Relaxed structures: P63/mmc La(0001) on R-3c Al2O3(0001)

7 cells of La(0001) on 4 of Al2O3(0001), with [41-50] along [1-210]; the film is strained by −4.3% and −4.3% in the plane and +6.9% along its normal. The learned potential PET-MAD placed the film on the substrate, for up to three pairs of terminations. DFT then relaxed up to 6 Å on each side of the interface, with the rest of the substrate held and the rest of the film rigid, and the same atoms of each slab alone.

The interface (Al64La28O96), relaxed in r2SCAN+rVV10:
188
Lattice="9.4981 0 0 -4.7491 8.2256 0 0 0 40.32" pbc="T T F"
Al 0.001 2.742 6.654
Al 4.75 2.742 6.654
Al -2.374 6.855 6.654
Al 2.375 6.855 6.654
O 3.249 0.062 6.847
O 7.998 0.062 6.847
O 0.804 1.268 6.847
O 5.553 1.268 6.847
O 3.071 2.781 6.846
O 7.82 2.781 6.846
O 0.875 4.175 6.847
O 5.624 4.175 6.847
O -1.571 5.381 6.847
O 3.178 5.381 6.847
O 0.697 6.894 6.846
O 5.446 6.894 6.846
Al 2.375 1.37 7.73
Al 7.124 1.37 7.73
Al 0 5.483 7.73
Al 4.749 5.483 7.73
Al 0 0 7.993
Al 4.749 0 7.993
Al -2.374 4.112 7.993
Al 2.375 4.112 7.993
O 1.637 0.089 8.994
O 6.386 0.089 8.994
O 3.853 1.371 8.995
O 8.602 1.371 8.995
O 1.634 2.649 8.993
O 6.383 2.649 8.993
O -0.737 4.202 8.994
O 4.012 4.202 8.994
O 1.478 5.484 8.995
O 6.227 5.484 8.995
O -0.74 6.762 8.993
O 4.009 6.762 8.993
Al 0 2.741 9.868
Al 4.749 2.741 9.868
Al -2.375 6.854 9.868
Al 2.375 6.854 9.868
Al 2.374 1.371 10.325
Al 7.123 1.371 10.325
Al 0 5.484 10.325
Al 4.749 5.484 10.325
O 0.727 1.482 11.171
O 5.476 1.482 11.171
O -1.454 2.742 11.171
O 3.295 2.742 11.171
O 0.727 4.001 11.171
O 5.476 4.001 11.171
O -1.647 5.595 11.171
O 3.102 5.595 11.171
O -3.829 6.855 11.171
O 0.92 6.855 11.171
O -1.647 8.114 11.171
O 3.102 8.114 11.171
Al 0 0 12.009
Al 4.749 0 12.009
Al -2.375 4.113 12.009
Al 2.375 4.113 12.009
Al 0 2.742 12.491
Al 4.749 2.742 12.491
Al -2.375 6.855 12.491
Al 2.374 6.855 12.491
O 1.454 0 13.33
O 6.203 0 13.33
O -0.727 1.26 13.33
O 4.022 1.26 13.33
O 1.647 2.853 13.33
O 6.396 2.853 13.33
O -0.92 4.113 13.33
O 3.829 4.113 13.33
O -3.102 5.372 13.33
O 1.647 5.372 13.33
O -0.727 6.966 13.33
O 4.022 6.966 13.33
Al 2.374 1.371 14.168
Al 7.124 1.371 14.168
Al 0 5.484 14.168
Al 4.749 5.484 14.168
Al 0 0 14.65
Al 4.749 0 14.65
Al -2.375 4.113 14.65
Al 2.375 4.113 14.65
O 3.102 0.111 15.488
O 7.851 0.111 15.488
O 0.92 1.371 15.488
O 5.669 1.371 15.488
O 3.102 2.631 15.488
O 7.851 2.631 15.488
O 0.727 4.224 15.488
O 5.476 4.224 15.488
O -1.454 5.484 15.488
O 3.295 5.484 15.488
O 0.727 6.743 15.488
O 5.476 6.743 15.488
Al 0 2.742 16.326
Al 4.749 2.742 16.326
Al -2.375 6.855 16.326
Al 2.374 6.855 16.326
Al 2.374 1.371 16.809
Al 7.124 1.371 16.809
Al 0 5.484 16.809
Al 4.749 5.484 16.809
O -0.727 1.482 17.647
O 4.022 1.482 17.647
O 1.454 2.742 17.647
O 6.203 2.742 17.647
O -0.727 4.001 17.647
O 4.022 4.001 17.647
O -3.102 5.595 17.647
O 1.647 5.595 17.647
O -0.92 6.855 17.647
O 3.829 6.855 17.647
O -3.102 8.114 17.647
O 1.647 8.114 17.647
Al 4.752 0.003 18.473
Al 9.493 0.001 18.482
Al -2.371 4.109 18.483
Al 2.372 4.113 18.472
Al 0 2.742 18.97
Al 4.751 2.742 18.971
Al -2.375 6.855 18.971
Al 2.375 6.855 18.97
O 3.278 0.011 19.818
O 0.737 1.264 19.817
O 5.484 1.277 19.827
O -1.632 2.841 19.831
O 3.102 2.827 19.818
O 0.903 4.125 19.812
O 5.663 4.126 19.809
O -1.628 5.39 19.823
O 3.122 5.377 19.809
O 0.721 6.95 19.813
O 5.477 6.949 19.813
O 3.275 8.224 19.826
Al 2.363 1.357 20.768
Al 7.124 1.372 20.801
Al -0.004 5.498 20.773
Al 4.764 5.482 20.753
Al 2.379 4.106 21.047
Al -2.371 4.157 21.082
Al -4.72 8.198 21.075
Al -0.033 8.218 21.053
O 1.639 2.698 21.947
O 1.513 5.433 21.945
O 1.607 0.103 21.985
O 6.279 0.11 21.963
O 8.618 1.245 21.988
O 3.879 1.331 22.018
O 6.479 2.727 21.979
O -0.779 4.224 21.996
O 3.966 4.186 21.951
O 6.234 5.468 21.996
O -0.698 6.817 22.032
O 4.03 6.787 21.978
Al -0.056 2.696 22.483
Al 4.826 2.74 22.531
Al 2.348 6.887 22.5
Al -2.372 6.872 22.733
La 4.541 5.361 24.116
La 2.335 1.743 24.178
La 0.35 5.218 24.212
La 5.158 0.134 24.427
La 8.665 0.524 24.669
La 7.027 3.259 24.764
La -2.436 6.826 25.948
La 2.621 4.058 27.72
La 3.223 7.603 27.698
La 5.163 1.727 27.789
La -0.702 2.955 27.878
La 1.818 0.777 28.086
La 0.061 6.368 28.052
La 5.782 5.13 28.18
La -0.212 1.018 30.945
La 3.18 2.192 30.945
La 6.572 3.368 30.945
La 0.466 4.543 30.945
La 3.858 5.718 30.945
La -2.248 6.893 30.945
La 1.145 8.068 30.945
La 3.859 0.235 33.936
La 7.251 1.41 33.936
La 1.145 2.585 33.936
La 4.537 3.76 33.936
La -1.569 4.935 33.936
La 1.823 6.11 33.936
La 5.216 7.285 33.936

The strained slab of P63/mmc La(0001) alone (La28), relaxed in r2SCAN+rVV10:
28
Lattice="9.4981 0 0 -4.7491 8.2256 0 0 0 23.04" pbc="T T F"
La 3.934 5.826 6.952
La 6.683 3.471 7.339
La 1.427 8.065 7.275
La -0.007 0.979 7.422
La 0.878 4.617 7.418
La 3.48 2.396 7.457
La -2.031 6.885 7.568
La -0.535 3.07 10.131
La 5.635 1.687 10.234
La 6.147 5.31 10.249
La 2.2 0.722 10.257
La 0.234 6.515 10.321
La 3.529 7.673 10.257
La 2.954 4.203 10.374
La 0.019 1.071 13.353
La 3.411 2.246 13.353
La 6.803 3.421 13.353
La 0.697 4.596 13.353
La 4.09 5.771 13.353
La -2.016 6.946 13.353
La 1.376 8.121 13.353
La 4.09 0.288 16.344
La 7.482 1.464 16.344
La 1.376 2.639 16.344
La 4.768 3.814 16.344
La -1.338 4.989 16.344
La 2.055 6.164 16.344
La -4.051 7.339 16.344
